Relaxed structures from a DFT study of these cases:
- Ag in place of one Ru atom in the top plane of the Ru(0001) surface
- Ag in place of one Ru atom 2.1 Å below the Ru(0001) surface
- Ag in place of one Ru atom 4.2 Å below the Ru(0001) surface

They can include metastable forms, forms that only their symmetry keeps from distorting, and reference structures, such as a clean host or a free molecule. Many lattices were held, and may come from another functional. Learned potentials proposed many of the starting structures, and made any amorphous part.

A slab (54 Ru atoms), relaxed in rev-vdW-DF2 with the first 18 atoms held:
54
Lattice="8.127 0 0 -4.0635 7.0382 0 0 0 24.2" pbc="T T F"
Ru 0 1.564 5.5
Ru 2.709 1.564 5.5
Ru 5.418 1.564 5.5
Ru -1.355 3.91 5.5
Ru 1.354 3.91 5.5
Ru 4.064 3.91 5.5
Ru -2.709 6.256 5.5
Ru 0 6.256 5.5
Ru 2.709 6.256 5.5
Ru 1.355 0.782 7.637
Ru 4.064 0.782 7.637
Ru 6.772 0.782 7.637
Ru 0 3.128 7.637
Ru 2.709 3.128 7.637
Ru 5.418 3.128 7.637
Ru -1.355 5.474 7.637
Ru 1.355 5.474 7.637
Ru 4.064 5.474 7.637
Ru 0.001 1.564 9.755
Ru 2.71 1.564 9.755
Ru 5.419 1.564 9.755
Ru -1.354 3.91 9.755
Ru 1.355 3.91 9.755
Ru 4.064 3.91 9.755
Ru -2.708 6.256 9.755
Ru 0.001 6.256 9.755
Ru 2.71 6.256 9.755
Ru 1.357 0.782 11.924
Ru 4.066 0.782 11.924
Ru 6.775 0.782 11.924
Ru 0.002 3.128 11.924
Ru 2.711 3.128 11.924
Ru 5.42 3.128 11.924
Ru -1.352 5.474 11.924
Ru 1.357 5.474 11.924
Ru 4.066 5.475 11.924
Ru 0.004 1.565 14.059
Ru 2.713 1.565 14.059
Ru 5.422 1.565 14.059
Ru -1.35 3.911 14.059
Ru 1.359 3.911 14.059
Ru 4.068 3.911 14.059
Ru -2.704 6.257 14.059
Ru 0.005 6.257 14.059
Ru 2.713 6.257 14.059
Ru 1.359 0.782 16.116
Ru 4.068 0.782 16.116
Ru 6.777 0.782 16.116
Ru 0.005 3.128 16.116
Ru 2.713 3.128 16.116
Ru 5.422 3.128 16.116
Ru -1.35 5.474 16.116
Ru 1.359 5.474 16.116
Ru 4.068 5.474 16.116

A slab (1 Ag and 53 Ru atoms), relaxed in rev-vdW-DF2 with the first 18 atoms held:
54
Lattice="8.127 0 0 -4.0635 7.0382 0 0 0 24.2" pbc="T T F"
Ru 0 1.564 5.5
Ru 2.709 1.564 5.5
Ru 5.418 1.564 5.5
Ru -1.355 3.91 5.5
Ru 1.354 3.91 5.5
Ru 4.064 3.91 5.5
Ru -2.709 6.256 5.5
Ru 0 6.256 5.5
Ru 2.709 6.256 5.5
Ru 1.355 0.782 7.637
Ru 4.064 0.782 7.637
Ru 6.772 0.782 7.637
Ru 0 3.128 7.637
Ru 2.709 3.128 7.637
Ru 5.418 3.128 7.637
Ru -1.355 5.474 7.637
Ru 1.355 5.474 7.637
Ru 4.064 5.474 7.637
Ru 0.001 1.563 9.765
Ru 2.708 1.563 9.765
Ru 5.418 1.565 9.753
Ru -1.356 3.909 9.753
Ru 1.354 3.908 9.754
Ru 4.064 3.909 9.753
Ru -2.709 6.257 9.765
Ru -0.002 6.257 9.754
Ru 2.71 6.257 9.754
Ru 1.354 0.782 11.932
Ru 4.068 0.781 11.918
Ru 6.767 0.781 11.918
Ru -0.002 3.133 11.918
Ru 2.71 3.133 11.918
Ru 5.417 3.128 11.925
Ru -1.352 5.471 11.918
Ru 1.354 5.474 11.926
Ru 4.06 5.471 11.918
Ru 5.417 1.585 14.043
Ru -1.373 3.9 14.043
Ru 4.081 3.9 14.043
Ru -0.004 1.566 14.06
Ru 2.711 1.566 14.061
Ru 1.354 3.911 14.053
Ru -2.71 6.253 14.061
Ru -0.001 6.257 14.054
Ru 2.708 6.256 14.054
Ru 4.033 0.724 16.114
Ru 6.801 0.724 16.113
Ru 1.353 0.782 16.119
Ru 0.065 3.132 16.113
Ru 2.643 3.131 16.114
Ru -1.32 5.53 16.114
Ru 1.353 5.474 16.094
Ru 4.027 5.529 16.114
Ag 5.417 3.128 16.552

A slab (1 Ag and 53 Ru atoms), relaxed in rev-vdW-DF2 with the first 18 atoms held:
54
Lattice="8.127 0 0 -4.0635 7.0382 0 0 0 24.2" pbc="T T F"
Ru 0 1.564 5.5
Ru 2.709 1.564 5.5
Ru 5.418 1.564 5.5
Ru -1.355 3.91 5.5
Ru 1.354 3.91 5.5
Ru 4.064 3.91 5.5
Ru -2.709 6.256 5.5
Ru 0 6.256 5.5
Ru 2.709 6.256 5.5
Ru 1.355 0.782 7.637
Ru 4.064 0.782 7.637
Ru 6.772 0.782 7.637
Ru 0 3.128 7.637
Ru 2.709 3.128 7.637
Ru 5.418 3.128 7.637
Ru -1.355 5.474 7.637
Ru 1.355 5.474 7.637
Ru 4.064 5.474 7.637
Ru 0.007 1.563 9.751
Ru 2.702 1.563 9.751
Ru 5.418 1.564 9.774
Ru -1.351 3.916 9.751
Ru 1.355 3.91 9.764
Ru 4.06 3.916 9.751
Ru -0.004 6.25 9.751
Ru 2.713 6.25 9.751
Ru -2.709 6.256 9.756
Ru 1.354 0.781 11.925
Ru 4.042 0.769 11.873
Ru 6.794 0.769 11.873
Ru -0.002 3.126 11.931
Ru 2.711 3.126 11.931
Ru 5.418 3.152 11.873
Ru -1.354 5.473 11.926
Ru 1.354 5.475 11.931
Ru 4.063 5.473 11.926
Ag 5.418 1.563 14.049
Ru 0.04 1.558 14.081
Ru 2.669 1.558 14.081
Ru -1.338 3.946 14.081
Ru 1.354 3.909 14.079
Ru 4.048 3.946 14.081
Ru -0.024 6.223 14.081
Ru 2.733 6.223 14.081
Ru -2.709 6.255 14.087
Ru 0.015 3.135 16.13
Ru 2.695 3.135 16.13
Ru 1.355 5.456 16.13
Ru 1.355 0.78 16.16
Ru 4.013 0.751 16.187
Ru 6.823 0.751 16.187
Ru 5.418 3.186 16.188
Ru -1.354 5.472 16.16
Ru 4.064 5.472 16.16

A slab (1 Ag and 53 Ru atoms), relaxed in rev-vdW-DF2 with the first 18 atoms held:
54
Lattice="8.127 0 0 -4.0635 7.0382 0 0 0 24.2" pbc="T T F"
Ru 0 1.564 5.5
Ru 2.709 1.564 5.5
Ru 5.418 1.564 5.5
Ru -1.355 3.91 5.5
Ru 1.354 3.91 5.5
Ru 4.064 3.91 5.5
Ru -2.709 6.256 5.5
Ru 0 6.256 5.5
Ru 2.709 6.256 5.5
Ru 1.355 0.782 7.637
Ru 4.064 0.782 7.637
Ru 6.772 0.782 7.637
Ru 0 3.128 7.637
Ru 2.709 3.128 7.637
Ru 5.418 3.128 7.637
Ru -1.355 5.474 7.637
Ru 1.355 5.474 7.637
Ru 4.064 5.474 7.637
Ru 2.709 1.546 9.721
Ru 1.339 3.919 9.721
Ru 4.079 3.919 9.721
Ru 0.004 1.566 9.759
Ru 5.413 1.566 9.759
Ru -1.355 3.911 9.756
Ru -2.709 6.256 9.756
Ru -0.001 6.256 9.756
Ru 2.709 6.251 9.759
Ru 1.33 0.738 11.939
Ru 4.087 0.738 11.939
Ru 6.772 0.782 11.936
Ru -0.05 3.128 11.939
Ag 2.709 3.128 11.915
Ru 5.468 3.129 11.939
Ru -1.355 5.474 11.946
Ru 1.328 5.517 11.939
Ru 4.089 5.517 11.939
Ru 0.002 1.564 14.08
Ru 2.709 1.556 14.13
Ru 5.416 1.564 14.08
Ru -1.355 3.911 14.091
Ru 1.347 3.913 14.13
Ru 4.07 3.913 14.13
Ru -2.708 6.255 14.091
Ru -0.001 6.255 14.091
Ru 2.709 6.254 14.08
Ru 6.772 0.781 16.132
Ru 0 3.128 16.15
Ru -1.355 5.473 16.145
Ru 4.064 5.473 16.15
Ru 1.355 0.781 16.15
Ru 4.062 0.78 16.15
Ru 2.709 3.128 16.158
Ru 5.418 3.129 16.15
Ru 1.353 5.473 16.15
